Relaxed structures from a DFT study of Hf(NMe2)4 adsorbed on AlN(0001), with NH2 on three in four of the top Al atoms and NH3 on the rest

They can include metastable forms and reference structures, such as a clean host or a free molecule. Learned potentials proposed many of the starting structures, and made any amorphous part.

A slab (Al48C8H60HfN64), relaxed in r2SCAN+rVV10 with the first 57 atoms held:
181
Lattice="10.7517 0 0 -5.3759 9.3113 0 0 0 36" pbc="T T F"
H 1.787 0.009 5
H -0.886 1.552 5
H 1.786 3.095 5
H 7.163 3.113 5
H 4.49 4.656 5
H 1.787 6.216 5
H 7.163 6.199 5
H -0.885 7.759 5
H 1.787 9.303 5
N 7.169 0.002 6.022
N 4.48 1.552 6.023
N 9.854 1.552 6.022
N 1.793 3.106 6.022
N 7.169 3.103 6.022
N -0.896 4.656 6.023
N 4.478 4.656 6.022
N -3.583 6.209 6.023
N 1.793 6.206 6.022
N -0.897 7.76 6.023
N 4.48 7.759 6.023
N -3.583 9.31 6.023
Al 3.621 0.063 6.587
Al 0.896 1.552 6.617
Al 6.199 1.552 6.587
Al 3.62 3.041 6.587
Al -1.755 3.167 6.587
Al 0.823 4.656 6.587
Al 6.272 4.656 6.617
Al -1.755 6.144 6.587
Al 3.62 6.271 6.587
Al 0.896 7.76 6.617
Al 6.199 7.759 6.587
Al 3.621 9.248 6.587
N 3.584 0 8.482
N 8.96 0 8.482
N 0.896 1.552 8.482
N 6.272 1.552 8.482
N -1.792 3.104 8.482
N 3.584 3.104 8.482
N 0.896 4.656 8.482
N 6.272 4.656 8.482
N -1.792 6.207 8.482
N 3.584 6.207 8.482
N -4.48 7.759 8.482
N 0.896 7.759 8.482
Al 1.792 0 9.07
Al 7.168 0 9.07
Al -0.896 1.552 9.07
Al 4.48 1.552 9.07
Al 1.792 3.104 9.07
Al 7.168 3.104 9.07
Al -0.896 4.656 9.07
Al 4.48 4.656 9.07
Al -3.584 6.207 9.07
Al 1.792 6.207 9.07
Al -0.896 7.759 9.07
Al 4.48 7.759 9.07
N 1.79 0.007 10.946
N 1.786 3.103 10.949
N 1.794 6.213 10.95
N 7.163 6.204 10.946
N -0.889 7.758 10.946
N -0.892 1.55 10.952
N 4.481 1.554 10.957
N 7.169 3.109 10.951
N -0.894 4.655 10.958
N 4.484 4.653 10.951
N 4.478 7.76 10.958
N 1.788 9.31 10.952
Al 8.954 0.004 11.568
Al 0.896 1.554 11.582
Al 6.279 1.557 11.567
Al 3.575 3.108 11.563
Al 8.96 3.097 11.567
Al 0.904 4.662 11.565
Al 6.273 4.655 11.582
Al -1.798 6.213 11.554
Al 3.585 6.201 11.566
Al -4.474 7.763 11.555
Al 0.898 7.759 11.582
Al -1.793 9.305 11.552
N 3.564 3.101 13.446
N 0.905 4.676 13.448
N -1.804 6.214 13.429
N 3.597 6.196 13.45
N -4.471 7.769 13.432
N -1.791 9.3 13.426
N 0.897 1.555 13.461
N 6.276 1.565 13.452
N -1.783 3.097 13.452
N 6.274 4.656 13.461
N 0.898 7.757 13.46
N 3.573 9.309 13.453
Al 4.473 1.547 13.963
Al -0.895 4.666 13.966
Al 4.487 7.758 13.975
Al 1.801 0.006 14.065
Al 7.154 0.002 14.088
Al 9.86 1.54 14.087
Al 1.769 3.114 14.086
Al 7.18 3.114 14.092
Al 4.487 4.634 14.074
Al 1.812 6.223 14.089
Al 7.16 6.215 14.067
Al -0.896 7.753 14.061
N 1.87 0.097 15.93
N 6.996 0.072 15.928
N 9.89 1.386 15.931
N 4.413 1.492 15.894
N 1.58 3.16 15.928
N 7.296 3.223 15.94
N 4.545 4.451 15.913
N -0.932 4.755 15.892
N 7.048 6.238 15.932
N 1.928 6.367 15.932
N -0.861 7.665 15.925
N 4.566 7.751 15.91
H 1.018 0.563 16.239
H 5.209 0.923 16.21
H 3.516 1.045 16.177
H 4.497 2.454 16.239
H -1.828 4.36 16.2
H 7.079 5.27 16.25
H -0.874 5.755 16.173
H 5.399 7.194 16.191
H -0.034 8.176 16.233
H 4.672 8.726 16.218
H -0.156 4.213 16.281
H 3.692 7.357 16.273
H 7.157 0.958 16.384
H 9.048 1.107 16.411
H 7.96 2.653 16.443
H 1.794 4.015 16.422
H 3.674 4.28 16.394
H -2.909 6.667 16.393
H -1.629 8.156 16.369
H -3.542 8.508 16.395
H -0.361 2.086 16.464
H 1.889 2.377 16.488
H 6.44 3.325 16.471
H 5.075 5.118 16.458
H 2.538 5.761 16.463
H 1.086 6.525 16.473
H 1.951 8.622 16.507
H 8.232 0.581 18.335
H 4.246 3.301 18.302
H -1.901 5.106 18.416
H -1.282 6.755 18.434
H 5.755 0.139 18.529
H 2.531 3.135 18.697
H 5.352 5.557 18.652
H 3.974 8.611 18.81
C 3.472 3.575 19.031
C -1.326 5.83 19.011
C 3.057 9.129 19.1
H -0.41 3.256 19.157
N 3.356 5.011 19.163
N 1.953 8.207 19.231
N 0.003 5.334 19.297
C 0.698 8.91 19.434
C 4.638 5.614 19.488
Hf 1.803 6.228 19.683
H 4.52 6.677 19.738
H -0.11 8.211 19.689
C -0.063 4.007 19.885
H -1.903 6.011 19.933
H 8.626 0.357 20.041
H 3.755 3.098 19.985
H 0.922 3.675 20.237
H 6.14 0.329 20.256
H 5.104 5.133 20.362
H -0.741 3.973 20.751
N 2.018 6.237 21.715
H 2.7 4.249 21.814
H 1.421 8.23 22.017
C 2.439 5.08 22.475
C 1.728 7.352 22.589
H 3.327 5.302 23.087
H 1.655 4.728 23.163
H 2.609 7.637 23.186
H 0.921 7.118 23.302

A slab (Al48C8H60HfN64), relaxed in r2SCAN+rVV10 with the first 57 atoms held:
181
Lattice="10.7517 0 0 -5.3759 9.3113 0 0 0 36" pbc="T T F"
H 1.787 0.009 5
H -0.886 1.552 5
H 1.786 3.095 5
H 7.163 3.113 5
H 4.49 4.656 5
H 1.787 6.216 5
H 7.163 6.199 5
H -0.885 7.759 5
H 1.787 9.303 5
N 7.169 0.002 6.022
N 4.48 1.552 6.023
N 9.854 1.552 6.022
N 1.793 3.106 6.022
N 7.169 3.103 6.022
N -0.896 4.656 6.023
N 4.478 4.656 6.022
N -3.583 6.209 6.023
N 1.793 6.206 6.022
N -0.897 7.76 6.023
N 4.48 7.759 6.023
N -3.583 9.31 6.023
Al 3.621 0.063 6.587
Al 0.896 1.552 6.617
Al 6.199 1.552 6.587
Al 3.62 3.041 6.587
Al -1.755 3.167 6.587
Al 0.823 4.656 6.587
Al 6.272 4.656 6.617
Al -1.755 6.144 6.587
Al 3.62 6.271 6.587
Al 0.896 7.76 6.617
Al 6.199 7.759 6.587
Al 3.621 9.248 6.587
N 3.584 0 8.482
N 8.96 0 8.482
N 0.896 1.552 8.482
N 6.272 1.552 8.482
N -1.792 3.104 8.482
N 3.584 3.104 8.482
N 0.896 4.656 8.482
N 6.272 4.656 8.482
N -1.792 6.207 8.482
N 3.584 6.207 8.482
N -4.48 7.759 8.482
N 0.896 7.759 8.482
Al 1.792 0 9.07
Al 7.168 0 9.07
Al -0.896 1.552 9.07
Al 4.48 1.552 9.07
Al 1.792 3.104 9.07
Al 7.168 3.104 9.07
Al -0.896 4.656 9.07
Al 4.48 4.656 9.07
Al -3.584 6.207 9.07
Al 1.792 6.207 9.07
Al -0.896 7.759 9.07
Al 4.48 7.759 9.07
N 1.79 0.008 10.946
N 7.162 6.202 10.945
N -0.889 7.757 10.945
N -0.893 1.549 10.953
N 4.48 1.554 10.958
N 1.786 3.103 10.951
N 7.168 3.108 10.952
N -0.894 4.653 10.959
N 4.483 4.651 10.95
N 1.793 6.212 10.951
N 4.477 7.759 10.957
N 1.788 9.31 10.952
Al 8.953 0.003 11.569
Al 0.894 1.554 11.584
Al 6.277 1.556 11.568
Al 3.574 3.107 11.567
Al 8.959 3.096 11.569
Al 0.903 4.66 11.568
Al 6.27 4.653 11.583
Al -1.798 6.211 11.551
Al 3.586 6.199 11.564
Al -4.475 7.763 11.55
Al 0.898 7.759 11.582
Al -1.792 9.305 11.552
N -1.804 6.212 13.425
N 3.599 6.192 13.447
N -4.472 7.768 13.424
N -1.79 9.298 13.427
N 0.894 1.554 13.464
N 6.273 1.563 13.453
N -1.786 3.094 13.454
N 3.56 3.1 13.45
N 0.903 4.673 13.455
N 6.269 4.654 13.462
N 0.9 7.758 13.461
N 3.571 9.307 13.455
Al 4.471 1.547 13.969
Al -0.9 4.665 13.966
Al 4.489 7.756 13.969
Al 1.8 0.003 14.058
Al 7.152 0.004 14.092
Al 9.857 1.537 14.094
Al 1.768 3.11 14.094
Al 7.175 3.113 14.092
Al 4.482 4.631 14.085
Al 1.815 6.223 14.082
Al 7.16 6.215 14.056
Al -0.895 7.749 14.059
N 1.865 0.085 15.919
N 6.995 0.065 15.938
N 9.888 1.384 15.941
N 4.408 1.486 15.896
N 1.578 3.156 15.94
N 7.288 3.216 15.939
N 4.531 4.449 15.925
N -0.942 4.744 15.896
N 7.044 6.232 15.916
N 1.937 6.386 15.923
N -0.856 7.643 15.922
N 4.572 7.737 15.902
H 1.018 0.561 16.228
H 5.195 0.914 16.223
H 3.511 1.039 16.177
H -1.84 4.354 16.21
H 7.063 5.259 16.222
H -0.87 5.745 16.174
H 5.409 7.178 16.174
H 3.697 7.328 16.249
H -0.054 8.187 16.242
H 4.671 8.708 16.224
H 4.489 2.439 16.268
H -0.165 4.187 16.262
H 7.164 0.94 16.412
H 9.054 1.11 16.439
H 7.959 2.641 16.427
H 1.795 4.016 16.424
H 3.676 4.249 16.426
H 1.086 6.586 16.432
H -2.922 6.651 16.401
H -1.646 8.093 16.369
H -3.561 8.495 16.379
H -0.344 2.076 16.466
H 1.905 2.389 16.516
H 6.432 3.29 16.475
H 5.086 5.086 16.481
H 2.488 5.739 16.47
H 1.987 8.604 16.479
H 0.527 5.654 18.211
H -1.886 9.196 18.169
H 6.962 4.655 18.374
H 1.167 0.787 18.645
H 5.512 5.644 18.552
H 0.476 3.951 18.678
H 2.649 6.955 18.685
H 4.882 0.79 18.778
C 3.867 0.465 19.021
C 0.796 4.944 19.004
C 6.181 4.963 19.084
N 3.016 1.599 19.3
N 2.217 4.962 19.281
C 1.645 1.192 19.549
H 7.091 2.467 19.593
N 5.464 3.825 19.61
C 2.682 6.306 19.574
H 1.041 2.041 19.893
Hf 3.475 3.48 19.904
H 0.207 5.223 19.892
H 6.68 5.538 19.883
H 3.721 6.296 19.93
H -1.453 9.089 19.882
H 1.589 0.423 20.335
C 6.362 2.912 20.29
H 2.076 6.788 20.356
H 5.811 2.084 20.752
H 6.929 3.412 21.09
N 3.148 3.324 21.916
H 3.769 1.32 22.012
H 2.41 5.273 22.194
C 3.455 2.131 22.674
C 2.671 4.385 22.775
H 2.579 1.774 23.237
H 1.77 4.079 23.331
H 4.261 2.3 23.406
H 3.423 4.682 23.523

A slab (Al48C8H60HfN64), relaxed in r2SCAN+rVV10 with the first 57 atoms held:
181
Lattice="10.7517 0 0 -5.3759 9.3113 0 0 0 36" pbc="T T F"
H 1.787 0.009 5
H -0.886 1.552 5
H 1.786 3.095 5
H 7.163 3.113 5
H 4.49 4.656 5
H 1.787 6.216 5
H 7.163 6.199 5
H -0.885 7.759 5
H 1.787 9.303 5
N 7.169 0.002 6.022
N 4.48 1.552 6.023
N 9.854 1.552 6.022
N 1.793 3.106 6.022
N 7.169 3.103 6.022
N -0.896 4.656 6.023
N 4.478 4.656 6.022
N -3.583 6.209 6.023
N 1.793 6.206 6.022
N -0.897 7.76 6.023
N 4.48 7.759 6.023
N -3.583 9.31 6.023
Al 3.621 0.063 6.587
Al 0.896 1.552 6.617
Al 6.199 1.552 6.587
Al 3.62 3.041 6.587
Al -1.755 3.167 6.587
Al 0.823 4.656 6.587
Al 6.272 4.656 6.617
Al -1.755 6.144 6.587
Al 3.62 6.271 6.587
Al 0.896 7.76 6.617
Al 6.199 7.759 6.587
Al 3.621 9.248 6.587
N 3.584 0 8.482
N 8.96 0 8.482
N 0.896 1.552 8.482
N 6.272 1.552 8.482
N -1.792 3.104 8.482
N 3.584 3.104 8.482
N 0.896 4.656 8.482
N 6.272 4.656 8.482
N -1.792 6.207 8.482
N 3.584 6.207 8.482
N -4.48 7.759 8.482
N 0.896 7.759 8.482
Al 1.792 0 9.07
Al 7.168 0 9.07
Al -0.896 1.552 9.07
Al 4.48 1.552 9.07
Al 1.792 3.104 9.07
Al 7.168 3.104 9.07
Al -0.896 4.656 9.07
Al 4.48 4.656 9.07
Al -3.584 6.207 9.07
Al 1.792 6.207 9.07
Al -0.896 7.759 9.07
Al 4.48 7.759 9.07
N 1.791 0.007 10.947
N 7.162 6.203 10.946
N -0.89 7.756 10.945
N -0.892 1.55 10.951
N 4.48 1.555 10.957
N 1.787 3.103 10.951
N 7.169 3.11 10.95
N -0.894 4.654 10.959
N 4.484 4.652 10.952
N 1.795 6.212 10.952
N 4.478 7.758 10.957
N 1.787 9.31 10.951
Al 8.955 0.003 11.564
Al 0.895 1.554 11.584
Al 6.277 1.558 11.563
Al 3.576 3.107 11.568
Al 8.959 3.096 11.566
Al 0.903 4.661 11.568
Al 6.271 4.654 11.585
Al -1.798 6.212 11.555
Al 3.586 6.199 11.568
Al -4.474 7.762 11.553
Al 0.897 7.758 11.581
Al -1.791 9.304 11.552
N 6.275 1.569 13.445
N -1.805 6.212 13.43
N -4.471 7.768 13.428
N -1.786 9.298 13.427
N 3.573 9.308 13.446
N 0.895 1.554 13.463
N -1.785 3.093 13.45
N 3.565 3.1 13.454
N 0.903 4.674 13.454
N 6.271 4.654 13.465
N 3.599 6.195 13.455
N 0.896 7.757 13.459
Al 4.476 1.546 13.968
Al -0.9 4.661 13.966
Al 4.488 7.761 13.973
Al 1.804 0.004 14.058
Al 7.153 0.009 14.072
Al 9.854 1.536 14.089
Al 1.77 3.11 14.089
Al 7.18 3.111 14.096
Al 4.486 4.633 14.089
Al 1.81 6.225 14.085
Al 7.157 6.214 14.066
Al -0.896 7.749 14.066
N 7.001 0.041 15.911
N 1.883 0.099 15.917
N 9.913 1.407 15.937
N 4.44 1.465 15.899
N 1.592 3.161 15.934
N 7.28 3.223 15.942
N 4.526 4.447 15.933
N -0.955 4.74 15.892
N 7.032 6.239 15.928
N 1.942 6.365 15.929
N -0.857 7.636 15.93
N 4.576 7.768 15.907
H 1.032 0.571 16.219
H 5.245 0.89 16.191
H 3.545 1.013 16.181
H -1.855 4.346 16.2
H -0.891 5.743 16.166
H 5.414 7.212 16.183
H 4.677 8.744 16.215
H 4.529 2.414 16.273
H -0.19 4.191 16.289
H 7.057 5.273 16.252
H 3.71 7.37 16.28
H -0.036 8.145 16.255
H 7.278 0.859 16.43
H -0.291 2.131 16.389
H 6.407 3.343 16.441
H 1.764 4.035 16.412
H 3.664 4.187 16.392
H 2.577 5.746 16.413
H -2.933 6.672 16.396
H -1.627 8.103 16.397
H -3.531 8.517 16.394
H 1.961 8.52 16.38
H 9.103 1.199 16.502
H 1.916 2.398 16.513
H 7.904 2.64 16.482
H 5.024 5.11 16.512
H 1.111 6.49 16.492
H 0.482 5.287 18.249
H 0.358 1.064 18.255
H 6.198 1.13 18.329
H -1.991 5.563 18.275
H 2.374 8.495 18.378
H 2.02 1.201 18.839
H -4.247 8.989 19.026
C 1.033 0.775 19.075
C 0.397 4.769 19.216
N 8.067 1.054 19.334
C 6.683 1.48 19.251
H 6.607 2.572 19.267
H 1.213 4.044 19.282
C -1.978 5.058 19.251
C 2.8 8.919 19.299
N -0.884 4.114 19.366
H 7.807 4.557 19.368
H 3.847 8.607 19.357
H 0.558 5.533 19.993
H -1.918 5.844 20.021
H 6.087 1.093 20.093
Hf -1.215 2.248 20.142
H 2.262 8.448 20.138
N 0.519 1.228 20.35
H 2.365 1.265 21.373
C 1.353 0.843 21.462
H -3.912 9.061 21.525
N 8.871 2.643 22.015
H 7.842 0.817 22.163
H -0.998 4.537 22.197
H 0.918 1.195 22.398
C 8.028 1.721 22.749
C -1.625 3.851 22.77
H 7.052 2.169 22.992
H 8.194 4.376 23.024
H 8.491 1.416 23.698
H -1.11 3.633 23.718

A slab (Al48C8H60HfN64), relaxed in r2SCAN+rVV10 with the first 57 atoms held:
181
Lattice="10.7517 0 0 -5.3759 9.3113 0 0 0 36" pbc="T T F"
H 1.787 0.009 5
H -0.886 1.552 5
H 1.786 3.095 5
H 7.163 3.113 5
H 4.49 4.656 5
H 1.787 6.216 5
H 7.163 6.199 5
H -0.885 7.759 5
H 1.787 9.303 5
N 7.169 0.002 6.022
N 4.48 1.552 6.023
N 9.854 1.552 6.022
N 1.793 3.106 6.022
N 7.169 3.103 6.022
N -0.896 4.656 6.023
N 4.478 4.656 6.022
N -3.583 6.209 6.023
N 1.793 6.206 6.022
N -0.897 7.76 6.023
N 4.48 7.759 6.023
N -3.583 9.31 6.023
Al 3.621 0.063 6.587
Al 0.896 1.552 6.617
Al 6.199 1.552 6.587
Al 3.62 3.041 6.587
Al -1.755 3.167 6.587
Al 0.823 4.656 6.587
Al 6.272 4.656 6.617
Al -1.755 6.144 6.587
Al 3.62 6.271 6.587
Al 0.896 7.76 6.617
Al 6.199 7.759 6.587
Al 3.621 9.248 6.587
N 3.584 0 8.482
N 8.96 0 8.482
N 0.896 1.552 8.482
N 6.272 1.552 8.482
N -1.792 3.104 8.482
N 3.584 3.104 8.482
N 0.896 4.656 8.482
N 6.272 4.656 8.482
N -1.792 6.207 8.482
N 3.584 6.207 8.482
N -4.48 7.759 8.482
N 0.896 7.759 8.482
Al 1.792 0 9.07
Al 7.168 0 9.07
Al -0.896 1.552 9.07
Al 4.48 1.552 9.07
Al 1.792 3.104 9.07
Al 7.168 3.104 9.07
Al -0.896 4.656 9.07
Al 4.48 4.656 9.07
Al -3.584 6.207 9.07
Al 1.792 6.207 9.07
Al -0.896 7.759 9.07
Al 4.48 7.759 9.07
N 1.79 0.008 10.946
N 7.162 6.203 10.945
N -0.89 7.757 10.945
N 7.163 -0.001 10.951
N -0.892 1.549 10.952
N 4.48 1.554 10.958
N 1.786 3.103 10.95
N 7.168 3.107 10.951
N -0.895 4.654 10.958
N 4.483 4.651 10.951
N 1.793 6.213 10.951
N 4.477 7.76 10.957
Al -4.475 7.763 11.55
Al 8.952 0.004 11.567
Al 0.895 1.556 11.584
Al 6.277 1.556 11.568
Al 3.574 3.106 11.568
Al 8.959 3.097 11.566
Al 0.903 4.66 11.567
Al 6.271 4.653 11.58
Al -1.798 6.212 11.553
Al 3.585 6.199 11.564
Al 0.896 7.76 11.581
Al -1.793 9.304 11.554
N -1.805 6.212 13.428
N 3.597 6.193 13.448
N -4.473 7.77 13.423
N -1.79 9.297 13.43
N 0.897 1.558 13.464
N 6.272 1.563 13.453
N -1.785 3.095 13.45
N 3.562 3.099 13.453
N 0.901 4.673 13.453
N 6.272 4.654 13.458
N 0.895 7.761 13.46
N 3.57 9.309 13.452
Al 4.472 1.545 13.972
Al -0.901 4.663 13.967
Al 4.487 7.758 13.965
Al 1.799 0.005 14.059
Al 7.152 0.005 14.091
Al 9.859 1.541 14.09
Al 1.769 3.114 14.099
Al 7.178 3.111 14.092
Al 4.488 4.632 14.078
Al 1.807 6.226 14.076
Al 7.157 6.216 14.056
Al -0.898 7.748 14.067
N 1.871 0.087 15.921
N 6.996 0.052 15.937
N 9.875 1.376 15.929
N 4.414 1.462 15.905
N 1.595 3.152 15.942
N 7.284 3.209 15.935
N 4.528 4.43 15.918
N -0.939 4.742 15.896
N 7.029 6.233 15.916
N 1.948 6.362 15.919
N -0.859 7.63 15.933
N 4.564 7.743 15.896
H 1.02 0.55 16.238
H 5.202 0.879 16.215
H 3.509 1.021 16.174
H -1.833 4.353 16.218
H 7.038 5.259 16.214
H -0.871 5.745 16.171
H 5.401 7.187 16.174
H 4.664 8.719 16.206
H 4.507 2.412 16.275
H -0.166 4.185 16.27
H 3.69 7.341 16.254
H -0.031 8.133 16.25
H 7.171 0.919 16.423
H 9.029 1.085 16.395
H 3.657 4.161 16.356
H 2.565 5.694 16.358
H -2.927 6.638 16.396
H -1.624 8.105 16.398
H -3.537 8.492 16.374
H -0.38 2.046 16.502
H 1.816 2.353 16.522
H 7.957 2.666 16.457
H 6.424 3.314 16.459
H 1.751 3.992 16.481
H 5.005 5.094 16.513
H 1.114 6.443 16.486
H 1.972 8.576 16.469
H 7.598 4.735 18.23
H -4.946 8.995 18.226
H 3.233 5.668 18.33
H -1.683 5.675 18.489
H 2.672 0.762 18.658
H 3.346 3.945 18.718
H 9.727 0.536 18.753
H 1.085 6.868 18.809
C -0.001 0.284 19.038
C -2.367 4.965 18.961
C 2.984 4.909 19.085
H 7.457 2.412 19.18
N 0.774 1.477 19.284
N 1.563 4.866 19.346
N -1.672 3.767 19.378
C 2.167 1.165 19.55
C 1.05 6.186 19.673
Hf 0.274 3.362 19.841
H -2.854 5.472 19.81
H 2.717 2.062 19.864
C 8.153 2.802 19.94
H 5.336 8.946 19.929
H 3.559 5.165 19.989
H 0.001 6.135 19.995
H 2.271 0.428 20.361
H 8.685 1.939 20.361
H 1.618 6.656 20.49
H 7.549 3.236 20.752
H -0.033 1.133 21.916
N 0.363 3.196 21.878
H 0.782 5.226 22.238
C 0.102 1.972 22.603
C 0.579 4.302 22.785
H -0.803 2.047 23.226
H 0.934 1.716 23.278
H 1.437 4.119 23.45
H -0.295 4.482 23.43

The free adsorbate (C8H24HfN4), relaxed in r2SCAN+rVV10:
37
C8H24HfN4
Hf -0.014 0.011 -0.027
C -0.715 2.856 -0.437
N -1.13 1.518 -0.808
C -2.259 1.521 -1.708
H -0.435 3.457 -1.315
H -1.507 3.401 0.098
H 0.161 2.823 0.223
H -3.137 2.008 -1.259
H -2.538 0.5 -1.973
H -2.034 2.061 -2.641
C 2.394 1.058 -1.61
N 1.954 0.34 -0.432
C 3.064 -0.015 0.425
H 3.074 0.45 -2.226
H 1.541 1.338 -2.235
H 2.934 1.982 -1.349
H 2.713 -0.543 1.315
H 3.619 0.874 0.764
H 3.783 -0.667 -0.092
C -0.868 0.846 2.885
N -0.292 -0.132 1.99
C 0.068 -1.35 2.686
H -1.146 1.752 2.341
H -0.166 1.134 3.682
H -1.776 0.463 3.377
H 0.469 -2.092 1.988
H 0.832 -1.172 3.457
H -0.8 -1.807 3.187
C -1.854 -2.261 -0.514
N -0.545 -1.755 -0.877
C 0.17 -2.663 -1.743
H -1.791 -3.229 0.005
H -2.367 -1.564 0.16
H -2.499 -2.4 -1.394
H 0.317 -3.646 -1.269
H -0.372 -2.839 -2.684
H 1.153 -2.258 -1.989
